Relaxed point defects in GeSi2O6 (C2/c)

Each is one defect in a periodic cell, named by the atoms that it adds and removes. Nearby atoms may have rearranged, and its site needn't be the most stable one. Unless it was free, the lattice is the bulk crystal's, which may come from another functional.

Ge in place of one O atom (Ge13O71Si24, charge +3, atomic moments summing to 0.8 μB), loosely relaxed in r2SCAN:
108
Lattice="1.7988 -8.4532 -4.9356 -1.0771 4.2266 -9.8736 11.148 0 -4.9309" pbc="T T T"
Ge 11.407 -3.498 -18.846
O 7.785 -4.122 -17.464
O 7.115 -1.907 -16.265
Si 7.618 -3.398 -16.058
Ge 10.584 -5.097 -16.002
Ge 10.853 -2.219 -15.962
O 9.162 -3.309 -15.364
O 6.762 -4.218 -14.99
O 3.98 -4.167 -14.584
O 8.678 -0.06 -14.618
O 10.801 -4.812 -14.056
O 6.169 -0.576 -14.122
O 10.906 -2.199 -13.874
O 6.335 2.004 -13.751
O 1.667 -2.428 -13.652
Si 3.06 -5.04 -13.598
Si 6.748 -4.977 -13.585
Si 2.164 -0.884 -13.566
Ge 4.941 0.859 -13.571
Si 6.842 3.51 -13.604
Si 7.725 -0.715 -13.496
Ge 9.497 -3.413 -13.446
O 8.154 -2.23 -13.189
O 8.485 3.634 -13.097
O 8.31 -4.838 -12.972
O 3.715 -0.66 -12.982
O 10.547 0.079 -12.563
O 5.823 -4.198 -12.512
O 1.203 -0.156 -12.495
O 7.792 0.148 -12.152
O 2.98 -4.43 -12.114
O 5.284 0.704 -11.674
O 9.94 -3.599 -11.631
O 10.104 -6.198 -11.375
O 0.841 2.226 -11.392
O 5.595 -1.831 -11.325
Si 5.988 -3.352 -11.174
Si 1.301 0.726 -11.159
O 10.169 2.273 -11.229
Ge 8.692 -5.108 -11.089
Si 11.512 -3.441 -11.053
Ge 4.136 -0.752 -11.108
Si 10.582 0.738 -11.105
Si 6.847 0.874 -11.083
O 7.265 -6.179 -10.905
O 2.939 -2.1 -10.86
O 7.278 2.42 -10.933
O 12.141 -7.861 -10.743
Si 3.119 -3.677 -10.729
O 7.444 -3.657 -10.503
O 2.829 0.561 -10.544
O 4.751 -4.04 -10.14
O 0.346 -0.097 -10.11
O 9.645 -0.094 -10.116
O 6.884 0.161 -9.659
O 2.162 -4.251 -9.626
O 11.544 -4.157 -9.622
O -0.284 3.542 -9.34
O 9.052 -4.927 -9.218
O 4.443 -0.601 -9.198
O 4.468 -6.409 -8.932
O 9.287 -2.39 -8.844
O 4.513 1.96 -8.819
Si 10.611 -5.024 -8.664
Si 9.689 -0.844 -8.708
Si 1.227 -5.017 -8.558
Si 4.953 -4.932 -8.64
Ge 7.816 -3.411 -8.626
Si 0.361 -0.703 -8.604
Si 6.018 -0.695 -8.616
Ge 3.171 0.78 -8.629
O 1.725 1.883 -8.565
O 11.182 -6.53 -8.497
O 6.468 -2.226 -8.531
O 1.689 -6.543 -8.429
O 6.514 -4.784 -8.132
O 1.916 -0.659 -8.063
O 8.704 -0.103 -7.678
O 4.039 -4.136 -7.613
O 1.289 -4.231 -7.168
O 6.012 -0.007 -7.175
O 10.613 -4.495 -7.131
O 3.5 -7.855 -6.782
O 8.147 -3.6 -6.746
O 3.49 0.597 -6.735
O 3.581 -1.982 -6.255
Si 8.726 0.716 -6.315
Si 5.055 -7.682 -6.151
Si 9.714 -3.533 -6.155
Ge 6.847 -4.99 -6.142
Si 4.051 -3.495 -6.138
O 10.27 -2.045 -6.073
Ge 2.237 -0.806 -6.133
Si 5.055 0.735 -6.126
O 5.449 -6.133 -6.028
O 0.787 -1.903 -6.036
O 5.643 -3.577 -5.594
O 1.001 0.631 -5.606
O 7.89 0.008 -5.153
O 3.184 -4.394 -5.122
O 5.095 -0.011 -4.716
O 2.588 -0.583 -4.252
Si 4.155 -0.767 -3.661
Ge 1.334 0.832 -3.722
O 4.573 -2.306 -3.493
O 0.11 -0.667 -3.205
O 4.208 0.002 -2.254
Ge 0.501 -0.906 -1.38

Ge in place of one O atom (Ge13O71Si24, charge +1, atomic moments summing to 0.8 μB), loosely relaxed in r2SCAN:
108
Lattice="1.7988 -8.4532 -4.9356 -1.0771 4.2266 -9.8736 11.148 0 -4.9309" pbc="T T T"
Ge 11.519 -3.527 -18.679
O 7.801 -4.202 -17.441
O 7.077 -1.954 -16.342
Ge 10.637 -5.114 -16.236
Ge 10.932 -2.603 -16.184
Si 7.645 -3.416 -16.06
O 9.124 -3.224 -15.333
O 6.774 -4.222 -14.981
O 4.038 -4.176 -14.6
O 8.664 -0.072 -14.626
O 6.177 -0.628 -14.129
O 10.78 -4.85 -13.975
O 1.785 -2.336 -13.946
O 11.006 -2.283 -13.769
O 6.266 1.961 -13.824
Si 3.117 -5.04 -13.607
Si 6.787 -4.991 -13.583
Si 2.174 -0.825 -13.628
Ge 4.918 0.832 -13.57
Si 6.822 3.446 -13.639
Ge 9.575 -3.424 -13.476
Si 7.743 -0.754 -13.498
O 8.415 3.363 -13.245
O 8.201 -2.245 -13.143
O 8.333 -4.838 -12.958
O 3.731 -0.625 -13.003
O 5.839 -4.226 -12.512
O 1.231 -0.185 -12.494
O 10.55 -0.047 -12.53
O 7.783 0.129 -12.165
O 3.012 -4.378 -12.143
O 5.294 0.697 -11.663
O 9.964 -3.612 -11.599
O 0.832 2.207 -11.452
O 10.148 -6.194 -11.3
O 5.578 -1.847 -11.344
O 10.218 2.218 -11.305
Si 5.99 -3.362 -11.185
Si 1.269 0.703 -11.159
Ge 8.737 -5.09 -11.092
Ge 4.132 -0.742 -11.112
Si 10.59 0.693 -11.121
Si 6.871 0.869 -11.079
Si 11.548 -3.488 -11.037
O 7.307 -6.175 -10.909
O 2.951 -2.096 -10.854
O 7.335 2.385 -10.912
Si 3.111 -3.674 -10.73
O 12.166 -7.885 -10.626
O 7.438 -3.647 -10.5
O 2.824 0.56 -10.546
O 4.749 -4.046 -10.148
O 9.649 -0.076 -10.086
O 0.337 0.012 -10.043
O 6.899 0.114 -9.669
O 2.156 -4.279 -9.645
O 11.561 -4.266 -9.635
O -0.196 3.477 -9.357
O 9.04 -4.894 -9.205
O 4.45 -0.611 -9.201
O 4.455 -6.403 -8.928
O 9.253 -2.345 -8.833
O 4.55 1.945 -8.83
Si 9.685 -0.813 -8.672
Si 1.19 -5.019 -8.559
Si 10.599 -5.041 -8.622
Si 4.948 -4.928 -8.645
Ge 7.824 -3.419 -8.624
Si 0.36 -0.764 -8.642
Si 6.02 -0.71 -8.616
Ge 3.189 0.77 -8.626
O 6.456 -2.243 -8.512
O 1.8 1.906 -8.505
O 11.065 -6.575 -8.392
O 1.696 -6.54 -8.434
O 6.507 -4.791 -8.144
O 1.922 -0.655 -8.054
O 4.047 -4.106 -7.626
O 8.738 -0.049 -7.629
O 10.621 -4.356 -7.178
O 1.342 -4.244 -7.16
O 6.007 -0.015 -7.183
O 3.51 -7.858 -6.782
O 8.14 -3.611 -6.74
O 3.507 0.628 -6.731
O 3.662 -1.9 -6.319
Si 5.053 -7.665 -6.151
Si 4.084 -3.425 -6.171
Si 8.779 0.721 -6.228
Ge 6.862 -5.004 -6.143
Si 9.718 -3.517 -6.146
O 10.234 -2.015 -6.05
Ge 2.246 -0.808 -6.139
Si 5.074 0.748 -6.129
O 5.428 -6.112 -6.025
O 0.863 -1.965 -5.941
O 5.656 -3.581 -5.608
O 1.007 0.598 -5.604
O 7.825 0.012 -5.16
O 3.178 -4.192 -5.105
O 5.101 0.013 -4.712
O 2.606 -0.574 -4.252
Si 4.166 -0.749 -3.656
Ge 1.326 0.823 -3.713
O 4.581 -2.282 -3.482
O 0.111 -0.66 -3.182
O 4.217 0.04 -2.262
Ge 0.498 -0.912 -1.337

Ge in place of one O atom (Ge13O71Si24, charge +5, atomic moments summing to 0.8 μB), loosely relaxed in r2SCAN:
108
Lattice="1.7988 -8.4532 -4.9356 -1.0771 4.2266 -9.8736 11.148 0 -4.9309" pbc="T T T"
Ge 11.435 -3.414 -18.443
O 7.639 -4.159 -17.487
O 7.067 -1.976 -16.155
Ge 10.479 -5.038 -16.031
Si 7.644 -3.47 -16.039
O 9.242 -3.566 -15.476
O 6.761 -4.312 -15.006
O 3.979 -4.315 -14.614
O 8.731 -0.063 -14.618
Si 2.822 -1.284 -14.267
O 10.836 -4.854 -14.14
O 6.203 -0.568 -14.125
O 1.792 -2.384 -13.794
O 6.347 1.992 -13.762
Si 3.041 -5.062 -13.566
Si 6.829 -5.045 -13.595
Ge 9.563 -3.441 -13.588
O 11.03 -2.35 -13.612
Si 6.792 3.518 -13.587
Si 7.775 -0.773 -13.527
Ge 4.969 0.888 -13.495
O 8.189 -2.306 -13.349
O 3.758 -0.631 -13.073
O 8.392 -4.876 -12.998
O 8.362 3.649 -12.988
O 10.652 0.065 -12.572
O 5.864 -4.342 -12.526
O 3.108 -4.555 -12.08
O 7.834 0.029 -12.148
O 0.674 -3.623 -11.679
O 9.942 -3.579 -11.634
O 5.313 0.575 -11.649
O 0.696 2.14 -11.486
O 5.548 -1.999 -11.379
O 10.099 2.284 -11.258
O 10.202 -6.101 -11.248
Ge 4.124 -0.936 -11.205
Ge 8.729 -5.052 -11.107
Si 2.247 -3.586 -11.08
Si 5.94 -3.532 -11.148
Si 11.493 -3.51 -11.132
Si 6.893 0.748 -11.065
Si 10.563 0.775 -11.149
O 2.77 -2.083 -11.016
O 7.368 -6.201 -10.936
O 7.292 2.288 -10.897
O 2.877 0.53 -10.572
O 12.16 -7.809 -10.498
O 7.495 -3.669 -10.526
Si 1.343 1.067 -10.447
O 4.998 -4.243 -10.056
O 0.363 -0.148 -10.136
O 9.696 -0.089 -10.126
O 6.96 -0.043 -9.664
O 2.223 -4.282 -9.639
O 11.555 -4.036 -9.563
O 9.077 -4.891 -9.162
O 4.466 -0.759 -9.248
O -0.301 3.507 -9.213
O 1.654 1.797 -8.922
O 4.6 1.87 -8.858
O 9.206 -2.321 -8.832
O 4.535 -6.476 -8.745
Si 0.326 -0.835 -8.673
Si 9.585 -0.792 -8.713
Ge 3.365 0.625 -8.696
Si 1.236 -5.022 -8.62
Si 10.618 -4.99 -8.566
Si 4.992 -4.932 -8.625
Ge 7.834 -3.473 -8.65
Si 6.036 -0.836 -8.623
O 1.655 -6.581 -8.425
O 11.195 -6.448 -8.442
O 6.451 -2.358 -8.425
O 11.271 -0.861 -8.173
O 1.924 -0.686 -8.086
O 6.531 -4.889 -7.951
O 4.062 -4.142 -7.588
O 8.853 0.058 -7.592
O 5.961 -8.205 -7.167
O 1.309 -4.295 -7.176
O 10.741 -4.152 -7.207
O 5.975 -0.089 -7.208
O 3.397 -7.925 -6.756
O 3.503 0.665 -6.788
O 8.223 -3.591 -6.736
O 3.646 -1.87 -6.278
Ge 2.293 -0.708 -6.263
Si 4.115 -3.387 -6.19
Si 5.111 0.748 -6.16
Si 8.79 0.805 -6.172
Si 4.921 -7.689 -6.076
Ge 6.996 -4.852 -6.107
Si 9.773 -3.475 -6.11
O 10.173 -1.936 -5.932
O 0.993 -2.021 -5.728
O 5.01 -6.122 -5.568
O 5.673 -3.549 -5.566
O 1.031 0.607 -5.592
O 3.212 -4.216 -5.101
O 7.847 0.041 -5.133
O 5.007 0.058 -4.729
O 2.564 -0.697 -4.119
Ge 1.364 -2.27 -3.775
Ge 1.335 0.928 -3.717
Si 4.246 -0.671 -3.554
O 4.643 -2.201 -3.351
Ge 0.343 -0.773 -1.156

Ge in place of one O atom (Ge13O71Si24, charge -1, atomic moments summing to 0.7 μB), loosely relaxed in r2SCAN:
108
Lattice="1.7988 -8.4532 -4.9356 -1.0771 4.2266 -9.8736 11.148 0 -4.9309" pbc="T T T"
Ge 11.486 -3.321 -18.705
O 7.793 -4.186 -17.452
Ge 11.364 -2.99 -16.368
Ge 10.557 -5.167 -16.278
O 7.095 -1.972 -16.296
Si 7.655 -3.443 -16.033
O 9.09 -3.361 -15.29
O 6.708 -4.257 -15.015
O 4.023 -4.192 -14.594
O 8.679 -0.077 -14.613
O 1.802 -2.225 -14.144
O 6.186 -0.626 -14.122
O 10.813 -4.866 -13.964
O 6.246 1.947 -13.788
O 11.044 -2.299 -13.712
Si 2.19 -0.765 -13.67
Si 3.081 -5.004 -13.573
Si 6.762 -4.954 -13.58
Ge 4.913 0.816 -13.564
Si 6.809 3.434 -13.638
Ge 9.599 -3.427 -13.532
Si 7.751 -0.764 -13.498
O 8.368 3.294 -13.223
O 8.23 -2.237 -13.143
O 8.313 -4.822 -12.972
O 3.733 -0.617 -13.002
O 5.835 -4.175 -12.523
O 1.25 -0.213 -12.485
O 10.576 -0.02 -12.546
O 7.791 0.128 -12.163
O 3.02 -4.298 -12.132
O 9.972 -3.605 -11.626
O 5.296 0.68 -11.641
O 10.053 -6.215 -11.403
O 0.829 2.191 -11.434
O 5.601 -1.849 -11.308
O 10.167 2.185 -11.274
Si 1.276 0.688 -11.155
Ge 8.708 -5.044 -11.117
Si 11.545 -3.453 -11.059
Si 5.938 -3.401 -11.125
Ge 4.166 -0.761 -11.075
Si 10.601 0.673 -11.115
Si 6.866 0.823 -11.066
O 7.276 -6.132 -10.887
Si 2.374 -3.49 -10.886
O 7.299 2.346 -10.87
O 2.995 -2.038 -10.719
O 12.159 -7.923 -10.644
O 7.472 -3.582 -10.523
O 2.83 0.589 -10.539
O 4.959 -4.134 -10.069
O 9.679 -0.13 -10.086
O 0.343 -0.037 -10.068
O 6.925 0.07 -9.658
O 11.523 -4.069 -9.583
O 2.298 -4.364 -9.539
O -0.217 3.515 -9.336
O 9.014 -4.862 -9.231
O 4.47 -0.562 -9.172
O 10.981 -6.531 -8.9
O 4.489 -6.447 -8.844
O 9.245 -2.347 -8.795
O 4.539 1.97 -8.801
Si 10.582 -5.016 -8.692
Si 4.955 -4.929 -8.669
Si 0.367 -0.784 -8.651
Ge 7.806 -3.426 -8.63
Si 9.697 -0.824 -8.645
Si 6.025 -0.703 -8.58
Ge 3.171 0.811 -8.629
Si 1.211 -5.045 -8.534
O 1.774 1.938 -8.466
O 1.677 -6.586 -8.406
O 6.464 -2.228 -8.416
O 6.52 -4.81 -8.075
O 1.937 -0.62 -8.073
O 4.073 -4.155 -7.578
O 8.754 -0.043 -7.619
O 10.61 -4.499 -7.179
O 6.009 0.049 -7.176
O 1.34 -4.314 -7.099
O 3.511 -7.877 -6.766
O 8.168 -3.632 -6.734
O 3.497 0.662 -6.719
O 3.713 -1.853 -6.386
Ge 6.873 -5.016 -6.156
Si 9.751 -3.587 -6.166
Si 4.117 -3.381 -6.188
Ge 2.277 -0.781 -6.158
Si 8.756 0.739 -6.209
Si 5.046 -7.66 -6.129
O 10.283 -2.092 -6.08
Si 5.063 0.793 -6.12
O 5.441 -6.118 -5.963
O 0.895 -1.936 -6.025
O 5.672 -3.571 -5.596
O 1.016 0.607 -5.594
O 7.809 -0.062 -5.194
O 3.181 -4.017 -5.062
O 5.09 0.037 -4.712
O 2.613 -0.598 -4.259
Ge 1.332 0.821 -3.69
Si 4.169 -0.734 -3.648
O 4.607 -2.256 -3.456
O 0.127 -0.683 -3.166
O 4.203 0.058 -2.259
Ge 0.493 -0.916 -1.293

Ge in place of one Si atom (Ge13O72Si23, charge -2), loosely relaxed in r2SCAN:
108
Lattice="1.7988 -8.4532 -4.9356 -1.0771 4.2266 -9.8736 11.148 0 -4.9309" pbc="T T T"
Ge 11.382 -3.563 -18.399
O 7.66 -4.202 -17.464
O 11.558 -3.729 -16.452
O 7.19 -1.937 -16.239
Si 7.651 -3.453 -16.045
Ge 10.448 -5.092 -15.944
O 9.189 -3.599 -15.418
O 6.714 -4.198 -14.977
O 3.928 -4.156 -14.565
O 8.683 0.034 -14.603
O 6.203 -0.617 -14.151
O 10.799 -4.889 -14.067
O 11.007 -2.279 -13.761
O 6.3 1.93 -13.766
Si 6.788 -4.979 -13.579
Si 6.762 3.442 -13.589
Si 3.051 -5.062 -13.549
Ge 9.609 -3.4 -13.55
Si 7.752 -0.731 -13.543
Ge 4.871 0.812 -13.548
O 8.224 -2.243 -13.333
O 3.748 -0.587 -13.069
O 8.353 -4.817 -12.982
O 1.823 -2.841 -13.017
O 8.314 3.511 -12.989
O 1.137 -0.205 -12.592
O 10.575 0.022 -12.57
O 5.861 -4.227 -12.507
O 7.787 0.051 -12.146
O 3.056 -4.638 -12.003
O 9.995 -3.579 -11.66
O 5.287 0.644 -11.65
O 0.771 2.195 -11.44
O 10.134 -6.174 -11.259
Si 2.108 -3.474 -11.301
O 5.508 -1.914 -11.32
Si 1.219 0.646 -11.272
Ge 4.013 -0.845 -11.234
O 9.989 2.177 -11.233
Ge 8.752 -5.01 -11.092
Si 5.909 -3.442 -11.112
Si 11.602 -3.445 -11.095
Si 10.562 0.705 -11.126
Si 6.826 0.754 -11.067
O 7.333 -6.119 -10.942
O 2.805 -2.082 -10.828
O 7.218 2.292 -10.848
O 2.791 0.556 -10.636
O 12.174 -7.863 -10.473
O 7.481 -3.577 -10.514
O 9.683 -0.149 -10.092
O 0.304 -0.032 -10.116
O 4.992 -4.187 -10.035
O 2.113 -4.184 -9.761
O 11.53 -4.16 -9.668
O 6.925 -0.022 -9.67
O 9.073 -4.869 -9.196
O 4.415 -0.603 -9.249
O -0.305 3.388 -9.248
O 4.565 1.956 -8.877
O 4.484 -6.445 -8.796
O 9.202 -2.303 -8.757
Si 1.277 -4.968 -8.674
Si 0.349 -0.759 -8.7
Ge 3.172 0.782 -8.75
Si 10.664 -5.007 -8.621
Si 4.954 -4.928 -8.625
Ge 7.796 -3.427 -8.617
Si 9.687 -0.787 -8.629
Si 5.946 -0.749 -8.62
O 1.781 1.886 -8.647
O 1.718 -6.51 -8.481
O 11.135 -6.528 -8.49
O 6.416 -2.266 -8.403
O 1.914 -0.619 -8.118
O 6.539 -4.838 -8.048
O 4.063 -4.134 -7.557
O 8.799 0.052 -7.589
O 1.313 -4.278 -7.223
O 10.625 -4.307 -7.188
O 5.987 0.051 -7.228
O 3.474 0.758 -6.786
O 3.475 -7.846 -6.741
O 8.149 -3.6 -6.724
O 3.831 -1.678 -6.593
Si 9.723 -3.483 -6.159
Si 4.109 -3.227 -6.222
Ge 2.298 -0.749 -6.229
Si 5.038 0.824 -6.187
Si 5.017 -7.646 -6.112
Ge 6.884 -5 -6.139
O 10.18 -1.959 -6.051
O 0.903 -1.912 -6.065
Si 8.819 0.764 -6.148
O 5.484 -6.126 -5.954
O 5.652 -3.545 -5.597
O 0.991 0.639 -5.621
O 3.033 -3.494 -5.103
O 7.86 -0.032 -5.131
O 5.061 0.126 -4.744
O 2.615 -0.572 -4.306
Ge 3.044 -5.182 -4.216
Si 4.169 -0.674 -3.67
Ge 1.324 0.82 -3.718
O 4.703 -2.141 -3.433
O 0.111 -0.641 -3.146
O 4.162 0.089 -2.259
Ge 0.49 -0.884 -1.247
